Relaxed crystal structures

Sc23MoSe24S24 (P1), relaxed in r2SCAN:
{"group": "P1", "cell": {"a": 11.635, "b": 10.318, "c": 13.947, "alpha": 70.91, "beta": 77.55, "gamma": 87.76}, "sites": [["Mo", "1a", 0.0716, 0.1087, 0.0752], ["Sc", "1a", 0.4043, 0.0893, 0.0867], ["Sc", "1a", 0.7402, 0.0883, 0.0877], ["Sc", "1a", 0.0692, 0.5925, 0.0939], ["Sc", "1a", 0.4024, 0.589, 0.0901], ["Sc", "1a", 0.7366, 0.5882, 0.09], ["Sc", "1a", 0.0702, 0.0865, 0.5882], ["Sc", "1a", 0.4034, 0.0862, 0.5873], ["Sc", "1a", 0.7368, 0.0858, 0.5885], ["Sc", "1a", 0.0686, 0.5855, 0.5906], ["Sc", "1a", 0.4024, 0.5862, 0.5901], ["Sc", "1a", 0.7346, 0.5865, 0.5896], ["Sc", "1a", 0.2635, 0.4099, 0.4107], ["Sc", "1a", 0.5975, 0.4123, 0.4093], ["Sc", "1a", 0.9303, 0.4106, 0.4097], ["Sc", "1a", 0.2592, 0.9088, 0.4109], ["Sc", "1a", 0.5939, 0.9116, 0.4122], ["Sc", "1a", 0.9307, 0.908, 0.4132], ["Sc", "1a", 0.2662, 0.4164, 0.9079], ["Sc", "1a", 0.5979, 0.4141, 0.9101], ["Sc", "1a", 0.9312, 0.4169, 0.9072], ["Sc", "1a", 0.2606, 0.9157, 0.9119], ["Sc", "1a", 0.5962, 0.914, 0.9107], ["Sc", "1a", 0.9311, 0.9129, 0.9113], ["Se", "1a", 0.1316, 0.3852, 0.2613], ["Se", "1a", 0.4651, 0.3877, 0.2617], ["Se", "1a", 0.7981, 0.3863, 0.2614], ["Se", "1a", 0.1337, 0.8746, 0.2758], ["Se", "1a", 0.4648, 0.8884, 0.2633], ["Se", "1a", 0.7952, 0.8859, 0.2665], ["Se", "1a", 0.1322, 0.3884, 0.761], ["Se", "1a", 0.4662, 0.3873, 0.7616], ["Se", "1a", 0.7983, 0.3876, 0.7618], ["Se", "1a", 0.1311, 0.8867, 0.7654], ["Se", "1a", 0.4624, 0.8876, 0.7642], ["Se", "1a", 0.7969, 0.8865, 0.7642], ["Se", "1a", 0.198, 0.1091, 0.2266], ["Se", "1a", 0.5379, 0.1146, 0.234], ["Se", "1a", 0.884, 0.1077, 0.2243], ["Se", "1a", 0.1999, 0.6118, 0.2397], ["Se", "1a", 0.5344, 0.6145, 0.2372], ["Se", "1a", 0.8649, 0.6126, 0.2398], ["Se", "1a", 0.203, 0.1141, 0.7337], ["Se", "1a", 0.5363, 0.113, 0.7355], ["Se", "1a", 0.8696, 0.1123, 0.7363], ["Se", "1a", 0.2022, 0.614, 0.738], ["Se", "1a", 0.535, 0.6136, 0.7382], ["Se", "1a", 0.8676, 0.6139, 0.7379], ["S", "1a", 0.0683, 0.3621, 0.036], ["S", "1a", 0.4014, 0.3615, 0.0374], ["S", "1a", 0.7369, 0.3611, 0.0368], ["S", "1a", 0.0667, 0.8687, 0.0431], ["S", "1a", 0.3999, 0.8621, 0.0388], ["S", "1a", 0.7353, 0.8614, 0.0386], ["S", "1a", 0.0674, 0.3576, 0.5379], ["S", "1a", 0.4019, 0.3575, 0.5376], ["S", "1a", 0.7346, 0.3582, 0.5376], ["S", "1a", 0.0653, 0.8566, 0.5434], ["S", "1a", 0.3989, 0.8576, 0.5399], ["S", "1a", 0.733, 0.8576, 0.54], ["S", "1a", 0.2651, 0.1388, 0.4582], ["S", "1a", 0.5998, 0.1395, 0.4596], ["S", "1a", 0.932, 0.1386, 0.4596], ["S", "1a", 0.2647, 0.6366, 0.464], ["S", "1a", 0.5979, 0.6395, 0.4617], ["S", "1a", 0.9311, 0.6377, 0.4631], ["S", "1a", 0.2674, 0.1467, 0.9551], ["S", "1a", 0.6013, 0.1422, 0.9597], ["S", "1a", 0.9381, 0.1456, 0.9549], ["S", "1a", 0.2628, 0.6428, 0.9638], ["S", "1a", 0.5984, 0.6416, 0.9625], ["S", "1a", 0.9344, 0.6424, 0.9634]]}

LuSc22MoSe24S24 (P1), relaxed in r2SCAN:
{"group": "P1", "cell": {"a": 11.649, "b": 10.327, "c": 13.968, "alpha": 70.99, "beta": 77.51, "gamma": 87.8}, "sites": [["Mo", "1a", 0.0721, 0.1097, 0.0725], ["Lu", "1a", 0.0656, 0.5906, 0.0961], ["Sc", "1a", 0.4045, 0.0894, 0.0863], ["Sc", "1a", 0.74, 0.0887, 0.0873], ["Sc", "1a", 0.403, 0.5891, 0.0897], ["Sc", "1a", 0.7343, 0.5881, 0.0904], ["Sc", "1a", 0.0703, 0.0861, 0.5884], ["Sc", "1a", 0.4038, 0.086, 0.5875], ["Sc", "1a", 0.7368, 0.0858, 0.5878], ["Sc", "1a", 0.0686, 0.585, 0.5912], ["Sc", "1a", 0.4026, 0.5857, 0.5907], ["Sc", "1a", 0.7346, 0.5867, 0.5891], ["Sc", "1a", 0.2639, 0.4081, 0.4121], ["Sc", "1a", 0.5988, 0.4124, 0.408], ["Sc", "1a", 0.9308, 0.4105, 0.4102], ["Sc", "1a", 0.259, 0.907, 0.4128], ["Sc", "1a", 0.5935, 0.9113, 0.4125], ["Sc", "1a", 0.9311, 0.9077, 0.4136], ["Sc", "1a", 0.2674, 0.4174, 0.9071], ["Sc", "1a", 0.5975, 0.414, 0.9101], ["Sc", "1a", 0.9301, 0.4177, 0.9061], ["Sc", "1a", 0.2612, 0.9166, 0.9114], ["Sc", "1a", 0.5958, 0.9146, 0.9108], ["Sc", "1a", 0.9299, 0.9143, 0.9106], ["Se", "1a", 0.1331, 0.3808, 0.2655], ["Se", "1a", 0.4656, 0.3873, 0.2617], ["Se", "1a", 0.8003, 0.3865, 0.2592], ["Se", "1a", 0.134, 0.872, 0.2784], ["Se", "1a", 0.4641, 0.8885, 0.2642], ["Se", "1a", 0.7947, 0.8865, 0.2665], ["Se", "1a", 0.1321, 0.3888, 0.7607], ["Se", "1a", 0.4666, 0.3875, 0.7615], ["Se", "1a", 0.7976, 0.3878, 0.7615], ["Se", "1a", 0.1305, 0.8872, 0.7658], ["Se", "1a", 0.4626, 0.8883, 0.7644], ["Se", "1a", 0.7959, 0.8873, 0.764], ["Se", "1a", 0.197, 0.1068, 0.2247], ["Se", "1a", 0.5379, 0.1145, 0.2337], ["Se", "1a", 0.8857, 0.1073, 0.223], ["Se", "1a", 0.2024, 0.6085, 0.2423], ["Se", "1a", 0.5336, 0.6142, 0.2375], ["Se", "1a", 0.8578, 0.6139, 0.2451], ["Se", "1a", 0.2032, 0.1141, 0.7335], ["Se", "1a", 0.5371, 0.1135, 0.7348], ["Se", "1a", 0.8695, 0.1125, 0.7356], ["Se", "1a", 0.2021, 0.6139, 0.7384], ["Se", "1a", 0.5358, 0.6135, 0.738], ["Se", "1a", 0.8671, 0.614, 0.737], ["S", "1a", 0.0686, 0.3621, 0.034], ["S", "1a", 0.4011, 0.3613, 0.0376], ["S", "1a", 0.7363, 0.361, 0.0365], ["S", "1a", 0.0668, 0.872, 0.0422], ["S", "1a", 0.3997, 0.8624, 0.0391], ["S", "1a", 0.7345, 0.8621, 0.0387], ["S", "1a", 0.0672, 0.3571, 0.5386], ["S", "1a", 0.4037, 0.3571, 0.5373], ["S", "1a", 0.7348, 0.3583, 0.5368], ["S", "1a", 0.0648, 0.8562, 0.5443], ["S", "1a", 0.3991, 0.857, 0.5408], ["S", "1a", 0.733, 0.8576, 0.5397], ["S", "1a", 0.2654, 0.1374, 0.4589], ["S", "1a", 0.5999, 0.1391, 0.4594], ["S", "1a", 0.9323, 0.1382, 0.4596], ["S", "1a", 0.2649, 0.6355, 0.4654], ["S", "1a", 0.5975, 0.6394, 0.462], ["S", "1a", 0.9316, 0.6374, 0.4636], ["S", "1a", 0.2688, 0.1478, 0.9537], ["S", "1a", 0.6013, 0.1425, 0.9593], ["S", "1a", 0.9371, 0.1467, 0.9536], ["S", "1a", 0.2669, 0.6444, 0.9615], ["S", "1a", 0.5981, 0.6419, 0.9622], ["S", "1a", 0.9289, 0.6441, 0.961]]}

LuSc22MoSe24S24 (P1), relaxed in HSEsol:
{"group": "P1", "cell": {"a": 11.55, "b": 10.235, "c": 13.82, "alpha": 70.32, "beta": 77.38, "gamma": 87.92}, "sites": [["Mo", "1a", 0.0737, 0.1052, 0.0737], ["Lu", "1a", 0.0651, 0.5886, 0.0962], ["Sc", "1a", 0.4046, 0.088, 0.0865], ["Sc", "1a", 0.7399, 0.0871, 0.0879], ["Sc", "1a", 0.403, 0.5878, 0.0891], ["Sc", "1a", 0.7343, 0.5867, 0.0902], ["Sc", "1a", 0.07, 0.0853, 0.5887], ["Sc", "1a", 0.4032, 0.0854, 0.5874], ["Sc", "1a", 0.736, 0.0851, 0.5884], ["Sc", "1a", 0.069, 0.5848, 0.5905], ["Sc", "1a", 0.4026, 0.5857, 0.5898], ["Sc", "1a", 0.7347, 0.5862, 0.589], ["Sc", "1a", 0.2642, 0.4098, 0.4129], ["Sc", "1a", 0.5997, 0.4137, 0.4077], ["Sc", "1a", 0.9307, 0.4117, 0.4111], ["Sc", "1a", 0.2585, 0.9103, 0.4098], ["Sc", "1a", 0.5933, 0.9128, 0.4124], ["Sc", "1a", 0.9311, 0.9096, 0.4136], ["Sc", "1a", 0.2673, 0.4173, 0.9075], ["Sc", "1a", 0.5979, 0.4144, 0.9103], ["Sc", "1a", 0.9306, 0.4174, 0.907], ["Sc", "1a", 0.2621, 0.917, 0.9108], ["Sc", "1a", 0.5966, 0.915, 0.9106], ["Sc", "1a", 0.9306, 0.9149, 0.9106], ["Se", "1a", 0.1315, 0.3823, 0.267], ["Se", "1a", 0.463, 0.3887, 0.262], ["Se", "1a", 0.7988, 0.3868, 0.2589], ["Se", "1a", 0.1307, 0.875, 0.276], ["Se", "1a", 0.4631, 0.8902, 0.2627], ["Se", "1a", 0.7925, 0.8877, 0.2665], ["Se", "1a", 0.1306, 0.3897, 0.7613], ["Se", "1a", 0.4651, 0.389, 0.7615], ["Se", "1a", 0.7962, 0.3887, 0.7621], ["Se", "1a", 0.1293, 0.8884, 0.7649], ["Se", "1a", 0.4614, 0.8897, 0.7633], ["Se", "1a", 0.7947, 0.8885, 0.7633], ["Se", "1a", 0.1995, 0.1077, 0.2259], ["Se", "1a", 0.5398, 0.1136, 0.2341], ["Se", "1a", 0.8886, 0.1052, 0.2234], ["Se", "1a", 0.2049, 0.6076, 0.2416], ["Se", "1a", 0.5359, 0.6126, 0.2374], ["Se", "1a", 0.8578, 0.6119, 0.2465], ["Se", "1a", 0.2047, 0.113, 0.7341], ["Se", "1a", 0.5387, 0.1123, 0.7357], ["Se", "1a", 0.8713, 0.1112, 0.7365], ["Se", "1a", 0.2043, 0.6129, 0.7376], ["Se", "1a", 0.538, 0.6126, 0.7375], ["Se", "1a", 0.8695, 0.6128, 0.7364], ["S", "1a", 0.068, 0.3588, 0.0358], ["S", "1a", 0.4004, 0.3598, 0.0387], ["S", "1a", 0.7356, 0.3595, 0.0378], ["S", "1a", 0.0667, 0.8711, 0.0422], ["S", "1a", 0.3994, 0.8609, 0.0394], ["S", "1a", 0.7342, 0.8606, 0.0393], ["S", "1a", 0.0663, 0.3568, 0.5402], ["S", "1a", 0.4035, 0.3569, 0.5384], ["S", "1a", 0.7337, 0.3578, 0.5382], ["S", "1a", 0.0646, 0.8561, 0.5442], ["S", "1a", 0.3973, 0.8571, 0.5402], ["S", "1a", 0.732, 0.8572, 0.5404], ["S", "1a", 0.2658, 0.1391, 0.4584], ["S", "1a", 0.6003, 0.1404, 0.4589], ["S", "1a", 0.9326, 0.1396, 0.4594], ["S", "1a", 0.266, 0.6376, 0.4633], ["S", "1a", 0.5987, 0.6409, 0.4606], ["S", "1a", 0.9327, 0.6389, 0.4622], ["S", "1a", 0.2701, 0.1475, 0.9532], ["S", "1a", 0.6025, 0.1426, 0.959], ["S", "1a", 0.939, 0.1462, 0.9544], ["S", "1a", 0.2681, 0.6445, 0.9599], ["S", "1a", 0.5993, 0.6422, 0.9609], ["S", "1a", 0.9295, 0.6442, 0.9595]]}

Sc23MoTeSe23S24 (P1), relaxed in r2SCAN:
{"group": "P1", "cell": {"a": 11.644, "b": 10.332, "c": 13.973, "alpha": 71.15, "beta": 77.64, "gamma": 87.77}, "sites": [["Mo", "1a", 0.0702, 0.1132, 0.0706], ["Te", "1a", 0.1923, 0.1194, 0.23], ["Sc", "1a", 0.4107, 0.0919, 0.0824], ["Sc", "1a", 0.7423, 0.0893, 0.0864], ["Sc", "1a", 0.0703, 0.5956, 0.0934], ["Sc", "1a", 0.4035, 0.5912, 0.0898], ["Sc", "1a", 0.7374, 0.5892, 0.0901], ["Sc", "1a", 0.0697, 0.0859, 0.5888], ["Sc", "1a", 0.404, 0.0857, 0.5879], ["Sc", "1a", 0.7365, 0.0846, 0.5878], ["Sc", "1a", 0.0666, 0.5836, 0.592], ["Sc", "1a", 0.4025, 0.5847, 0.5913], ["Sc", "1a", 0.7329, 0.5858, 0.59], ["Sc", "1a", 0.2629, 0.4085, 0.411], ["Sc", "1a", 0.5967, 0.4113, 0.4091], ["Sc", "1a", 0.9284, 0.4085, 0.4109], ["Sc", "1a", 0.2576, 0.9011, 0.4176], ["Sc", "1a", 0.5935, 0.9104, 0.4122], ["Sc", "1a", 0.9306, 0.9053, 0.4138], ["Sc", "1a", 0.2673, 0.4182, 0.9067], ["Sc", "1a", 0.5996, 0.416, 0.909], ["Sc", "1a", 0.9313, 0.4186, 0.9061], ["Sc", "1a", 0.2603, 0.9176, 0.9123], ["Sc", "1a", 0.597, 0.9143, 0.9102], ["Sc", "1a", 0.9306, 0.9136, 0.911], ["Se", "1a", 0.1322, 0.3873, 0.2608], ["Se", "1a", 0.4651, 0.3883, 0.2614], ["Se", "1a", 0.7982, 0.386, 0.2615], ["Se", "1a", 0.1319, 0.8657, 0.2823], ["Se", "1a", 0.4632, 0.8895, 0.2649], ["Se", "1a", 0.7951, 0.8849, 0.2672], ["Se", "1a", 0.1322, 0.389, 0.7604], ["Se", "1a", 0.4667, 0.3876, 0.761], ["Se", "1a", 0.7981, 0.3887, 0.7605], ["Se", "1a", 0.1309, 0.8873, 0.7663], ["Se", "1a", 0.4618, 0.8878, 0.7655], ["Se", "1a", 0.7966, 0.8865, 0.7644], ["Se", "1a", 0.5397, 0.1147, 0.2315], ["Se", "1a", 0.8828, 0.1074, 0.222], ["Se", "1a", 0.2012, 0.615, 0.2396], ["Se", "1a", 0.5344, 0.6147, 0.2371], ["Se", "1a", 0.8655, 0.6118, 0.24], ["Se", "1a", 0.2033, 0.1141, 0.7337], ["Se", "1a", 0.5369, 0.1128, 0.7345], ["Se", "1a", 0.8694, 0.1121, 0.735], ["Se", "1a", 0.2022, 0.6136, 0.7388], ["Se", "1a", 0.5346, 0.6135, 0.7389], ["Se", "1a", 0.8669, 0.6141, 0.7384], ["S", "1a", 0.0686, 0.3657, 0.0333], ["S", "1a", 0.4035, 0.3643, 0.0352], ["S", "1a", 0.7379, 0.3627, 0.0359], ["S", "1a", 0.0664, 0.8715, 0.043], ["S", "1a", 0.4012, 0.8643, 0.0382], ["S", "1a", 0.7353, 0.8622, 0.0388], ["S", "1a", 0.067, 0.3564, 0.5377], ["S", "1a", 0.402, 0.3566, 0.5374], ["S", "1a", 0.7333, 0.357, 0.5376], ["S", "1a", 0.0627, 0.8544, 0.5463], ["S", "1a", 0.4002, 0.8554, 0.5422], ["S", "1a", 0.7324, 0.8565, 0.5402], ["S", "1a", 0.265, 0.1365, 0.4603], ["S", "1a", 0.5993, 0.1384, 0.459], ["S", "1a", 0.9312, 0.137, 0.4602], ["S", "1a", 0.2636, 0.6332, 0.4669], ["S", "1a", 0.5969, 0.6384, 0.4619], ["S", "1a", 0.929, 0.6346, 0.4652], ["S", "1a", 0.2684, 0.1488, 0.9543], ["S", "1a", 0.605, 0.1443, 0.9565], ["S", "1a", 0.9363, 0.1481, 0.9508], ["S", "1a", 0.2634, 0.6446, 0.9641], ["S", "1a", 0.5992, 0.6428, 0.9625], ["S", "1a", 0.9346, 0.644, 0.9636]]}

YSc22MoSe24S24 (P1), relaxed in r2SCAN:
{"group": "P1", "cell": {"a": 11.659, "b": 10.334, "c": 13.988, "alpha": 70.99, "beta": 77.47, "gamma": 87.86}, "sites": [["Mo", "1a", 0.0725, 0.1097, 0.0706], ["Y", "1a", 0.0618, 0.5877, 0.099], ["Sc", "1a", 0.4045, 0.0893, 0.0859], ["Sc", "1a", 0.7397, 0.089, 0.0869], ["Sc", "1a", 0.4029, 0.5889, 0.0895], ["Sc", "1a", 0.7324, 0.5882, 0.0905], ["Sc", "1a", 0.0704, 0.0859, 0.5887], ["Sc", "1a", 0.4043, 0.086, 0.5876], ["Sc", "1a", 0.7369, 0.0859, 0.5873], ["Sc", "1a", 0.0686, 0.5846, 0.5917], ["Sc", "1a", 0.4026, 0.5854, 0.5912], ["Sc", "1a", 0.7344, 0.5869, 0.5888], ["Sc", "1a", 0.2649, 0.4069, 0.4136], ["Sc", "1a", 0.6003, 0.4131, 0.4067], ["Sc", "1a", 0.9313, 0.4108, 0.4106], ["Sc", "1a", 0.2589, 0.906, 0.414], ["Sc", "1a", 0.593, 0.9114, 0.4129], ["Sc", "1a", 0.9315, 0.9078, 0.414], ["Sc", "1a", 0.2682, 0.418, 0.9066], ["Sc", "1a", 0.5973, 0.4139, 0.9101], ["Sc", "1a", 0.9294, 0.4181, 0.9055], ["Sc", "1a", 0.2612, 0.9163, 0.9116], ["Sc", "1a", 0.5953, 0.9148, 0.9108], ["Sc", "1a", 0.929, 0.9148, 0.9104], ["Se", "1a", 0.1345, 0.3782, 0.2682], ["Se", "1a", 0.4661, 0.3869, 0.2618], ["Se", "1a", 0.8034, 0.3877, 0.2567], ["Se", "1a", 0.134, 0.8707, 0.2801], ["Se", "1a", 0.4634, 0.8887, 0.2649], ["Se", "1a", 0.7934, 0.8872, 0.2668], ["Se", "1a", 0.132, 0.3891, 0.7603], ["Se", "1a", 0.4669, 0.3877, 0.7614], ["Se", "1a", 0.7971, 0.388, 0.7613], ["Se", "1a", 0.13, 0.8873, 0.7662], ["Se", "1a", 0.4625, 0.8886, 0.7647], ["Se", "1a", 0.795, 0.8878, 0.7638], ["Se", "1a", 0.1965, 0.1056, 0.2232], ["Se", "1a", 0.5379, 0.1145, 0.2333], ["Se", "1a", 0.8872, 0.1067, 0.2219], ["Se", "1a", 0.2039, 0.6061, 0.2441], ["Se", "1a", 0.5331, 0.6141, 0.2377], ["Se", "1a", 0.8524, 0.6155, 0.2493], ["Se", "1a", 0.2034, 0.1139, 0.7333], ["Se", "1a", 0.5376, 0.1137, 0.7342], ["Se", "1a", 0.8695, 0.1126, 0.735], ["Se", "1a", 0.202, 0.6137, 0.7388], ["Se", "1a", 0.5362, 0.6135, 0.7379], ["Se", "1a", 0.8669, 0.6141, 0.7364], ["S", "1a", 0.0691, 0.3611, 0.0319], ["S", "1a", 0.401, 0.3609, 0.0376], ["S", "1a", 0.7359, 0.3608, 0.0363], ["S", "1a", 0.0664, 0.8742, 0.0414], ["S", "1a", 0.3994, 0.8622, 0.0394], ["S", "1a", 0.7337, 0.8623, 0.0387], ["S", "1a", 0.0673, 0.3569, 0.539], ["S", "1a", 0.4055, 0.3571, 0.5371], ["S", "1a", 0.7351, 0.3585, 0.5361], ["S", "1a", 0.0644, 0.856, 0.545], ["S", "1a", 0.3991, 0.8567, 0.5415], ["S", "1a", 0.733, 0.8577, 0.5395], ["S", "1a", 0.2657, 0.1367, 0.4595], ["S", "1a", 0.6002, 0.1393, 0.459], ["S", "1a", 0.9327, 0.1382, 0.4595], ["S", "1a", 0.2651, 0.6349, 0.4664], ["S", "1a", 0.597, 0.6395, 0.4624], ["S", "1a", 0.932, 0.6373, 0.4641], ["S", "1a", 0.2698, 0.148, 0.9527], ["S", "1a", 0.6012, 0.1426, 0.959], ["S", "1a", 0.9362, 0.1471, 0.9528], ["S", "1a", 0.2684, 0.6447, 0.9609], ["S", "1a", 0.5976, 0.642, 0.962], ["S", "1a", 0.9251, 0.6448, 0.9597]]}

CaSc22TcSe24S24 (P1), relaxed in r2SCAN:
{"group": "P1", "cell": {"a": 11.623, "b": 10.323, "c": 14.036, "alpha": 71.9, "beta": 77.65, "gamma": 88.16}, "sites": [["Tc", "1a", 0.0758, 0.1166, 0.0552], ["Ca", "1a", 0.0596, 0.5903, 0.1027], ["Sc", "1a", 0.4088, 0.0914, 0.0829], ["Sc", "1a", 0.7404, 0.0921, 0.0827], ["Sc", "1a", 0.4007, 0.5886, 0.0903], ["Sc", "1a", 0.733, 0.5884, 0.0913], ["Sc", "1a", 0.0723, 0.0869, 0.5866], ["Sc", "1a", 0.4076, 0.0881, 0.585], ["Sc", "1a", 0.7394, 0.0871, 0.5846], ["Sc", "1a", 0.0661, 0.5809, 0.5946], ["Sc", "1a", 0.4033, 0.581, 0.5936], ["Sc", "1a", 0.7347, 0.5852, 0.5889], ["Sc", "1a", 0.2646, 0.4043, 0.4106], ["Sc", "1a", 0.6032, 0.4158, 0.4028], ["Sc", "1a", 0.9331, 0.4111, 0.4077], ["Sc", "1a", 0.2592, 0.8913, 0.4329], ["Sc", "1a", 0.5937, 0.9095, 0.4147], ["Sc", "1a", 0.9297, 0.9039, 0.4193], ["Sc", "1a", 0.2686, 0.4244, 0.9046], ["Sc", "1a", 0.5971, 0.4153, 0.9089], ["Sc", "1a", 0.9281, 0.4229, 0.9024], ["Sc", "1a", 0.2598, 0.9115, 0.9134], ["Sc", "1a", 0.5923, 0.9128, 0.9127], ["Sc", "1a", 0.9252, 0.911, 0.9116], ["Se", "1a", 0.1353, 0.3757, 0.2704], ["Se", "1a", 0.4678, 0.3872, 0.26], ["Se", "1a", 0.7997, 0.3852, 0.2571], ["Se", "1a", 0.1359, 0.8763, 0.2909], ["Se", "1a", 0.4579, 0.8914, 0.2726], ["Se", "1a", 0.7979, 0.8884, 0.27], ["Se", "1a", 0.1315, 0.3901, 0.7587], ["Se", "1a", 0.4659, 0.3862, 0.7614], ["Se", "1a", 0.7963, 0.388, 0.7601], ["Se", "1a", 0.1289, 0.8862, 0.7715], ["Se", "1a", 0.4614, 0.8874, 0.7701], ["Se", "1a", 0.7926, 0.8873, 0.7674], ["Se", "1a", 0.1886, 0.1063, 0.1997], ["Se", "1a", 0.5387, 0.1177, 0.2268], ["Se", "1a", 0.8922, 0.1093, 0.2084], ["Se", "1a", 0.2062, 0.6014, 0.2476], ["Se", "1a", 0.5318, 0.615, 0.2378], ["Se", "1a", 0.8459, 0.6113, 0.254], ["Se", "1a", 0.205, 0.1141, 0.7277], ["Se", "1a", 0.5388, 0.1138, 0.7294], ["Se", "1a", 0.8708, 0.1127, 0.7299], ["Se", "1a", 0.202, 0.6138, 0.7398], ["Se", "1a", 0.5365, 0.6116, 0.7386], ["Se", "1a", 0.8647, 0.6147, 0.7361], ["S", "1a", 0.0687, 0.3582, 0.028], ["S", "1a", 0.4005, 0.3613, 0.0357], ["S", "1a", 0.7359, 0.3619, 0.0339], ["S", "1a", 0.0652, 0.8856, 0.0436], ["S", "1a", 0.3972, 0.864, 0.0422], ["S", "1a", 0.7316, 0.8632, 0.0414], ["S", "1a", 0.0673, 0.3554, 0.5381], ["S", "1a", 0.4072, 0.3565, 0.5341], ["S", "1a", 0.7362, 0.3582, 0.5341], ["S", "1a", 0.0597, 0.8512, 0.5539], ["S", "1a", 0.404, 0.8522, 0.5497], ["S", "1a", 0.7308, 0.8556, 0.5434], ["S", "1a", 0.2674, 0.1318, 0.456], ["S", "1a", 0.6024, 0.1384, 0.4557], ["S", "1a", 0.9349, 0.1364, 0.4557], ["S", "1a", 0.2637, 0.6309, 0.4703], ["S", "1a", 0.5963, 0.6391, 0.4636], ["S", "1a", 0.9327, 0.6361, 0.4651], ["S", "1a", 0.2694, 0.1512, 0.9464], ["S", "1a", 0.6028, 0.1442, 0.9538], ["S", "1a", 0.9359, 0.1506, 0.9445], ["S", "1a", 0.27, 0.6462, 0.9605], ["S", "1a", 0.5966, 0.6417, 0.9637], ["S", "1a", 0.9232, 0.6454, 0.9599]]}

CdSc22TcSe24S24 (P1), relaxed in r2SCAN:
{"group": "P1", "cell": {"a": 11.601, "b": 10.34, "c": 14.001, "alpha": 71.93, "beta": 77.57, "gamma": 88.03}, "sites": [["Tc", "1a", 0.0748, 0.121, 0.0571], ["Cd", "1a", 0.064, 0.6092, 0.0928], ["Sc", "1a", 0.4079, 0.0928, 0.0833], ["Sc", "1a", 0.7403, 0.0926, 0.0834], ["Sc", "1a", 0.4006, 0.5896, 0.0914], ["Sc", "1a", 0.736, 0.5889, 0.0897], ["Sc", "1a", 0.0718, 0.0858, 0.5866], ["Sc", "1a", 0.4063, 0.0864, 0.5855], ["Sc", "1a", 0.7387, 0.0863, 0.5851], ["Sc", "1a", 0.0661, 0.581, 0.5938], ["Sc", "1a", 0.4033, 0.5811, 0.5926], ["Sc", "1a", 0.7349, 0.5847, 0.5885], ["Sc", "1a", 0.2623, 0.4038, 0.4087], ["Sc", "1a", 0.5984, 0.4119, 0.407], ["Sc", "1a", 0.934, 0.4081, 0.4076], ["Sc", "1a", 0.2591, 0.8909, 0.4308], ["Sc", "1a", 0.5947, 0.9089, 0.4132], ["Sc", "1a", 0.9299, 0.9028, 0.418], ["Sc", "1a", 0.2672, 0.4243, 0.9059], ["Sc", "1a", 0.5971, 0.4162, 0.9092], ["Sc", "1a", 0.9291, 0.4225, 0.9025], ["Sc", "1a", 0.2608, 0.9171, 0.9114], ["Sc", "1a", 0.5933, 0.9137, 0.9124], ["Sc", "1a", 0.9269, 0.9148, 0.9098], ["Se", "1a", 0.136, 0.3762, 0.2684], ["Se", "1a", 0.4692, 0.3881, 0.2599], ["Se", "1a", 0.7967, 0.3863, 0.2603], ["Se", "1a", 0.1365, 0.8758, 0.2882], ["Se", "1a", 0.4593, 0.8915, 0.2703], ["Se", "1a", 0.7998, 0.8887, 0.268], ["Se", "1a", 0.1319, 0.3907, 0.7587], ["Se", "1a", 0.4653, 0.3865, 0.7617], ["Se", "1a", 0.7963, 0.3887, 0.7599], ["Se", "1a", 0.1299, 0.8867, 0.7699], ["Se", "1a", 0.4621, 0.8868, 0.7684], ["Se", "1a", 0.7936, 0.8873, 0.7663], ["Se", "1a", 0.1879, 0.1076, 0.2027], ["Se", "1a", 0.5379, 0.1179, 0.2283], ["Se", "1a", 0.89, 0.1107, 0.2105], ["Se", "1a", 0.2045, 0.6018, 0.2471], ["Se", "1a", 0.5347, 0.6151, 0.2372], ["Se", "1a", 0.8638, 0.6091, 0.2429], ["Se", "1a", 0.2048, 0.114, 0.7288], ["Se", "1a", 0.5377, 0.1129, 0.7313], ["Se", "1a", 0.8704, 0.1124, 0.7311], ["Se", "1a", 0.2026, 0.6139, 0.7394], ["Se", "1a", 0.5353, 0.6116, 0.7387], ["Se", "1a", 0.8645, 0.6147, 0.7368], ["S", "1a", 0.0671, 0.3604, 0.0302], ["S", "1a", 0.4003, 0.3636, 0.0362], ["S", "1a", 0.7362, 0.3635, 0.0342], ["S", "1a", 0.0657, 0.8922, 0.041], ["S", "1a", 0.3973, 0.8659, 0.0411], ["S", "1a", 0.7333, 0.8642, 0.0402], ["S", "1a", 0.0665, 0.354, 0.5389], ["S", "1a", 0.4031, 0.3546, 0.5362], ["S", "1a", 0.7358, 0.3569, 0.5351], ["S", "1a", 0.0598, 0.8506, 0.5529], ["S", "1a", 0.4042, 0.8515, 0.5481], ["S", "1a", 0.7308, 0.8549, 0.5428], ["S", "1a", 0.2669, 0.1306, 0.456], ["S", "1a", 0.6019, 0.1374, 0.4562], ["S", "1a", 0.9344, 0.1349, 0.4562], ["S", "1a", 0.2638, 0.6306, 0.469], ["S", "1a", 0.5978, 0.6379, 0.4619], ["S", "1a", 0.9324, 0.6351, 0.4641], ["S", "1a", 0.2692, 0.1539, 0.9474], ["S", "1a", 0.6028, 0.1452, 0.9545], ["S", "1a", 0.9358, 0.153, 0.945], ["S", "1a", 0.265, 0.6473, 0.9638], ["S", "1a", 0.597, 0.6429, 0.9635], ["S", "1a", 0.9296, 0.6466, 0.9591]]}
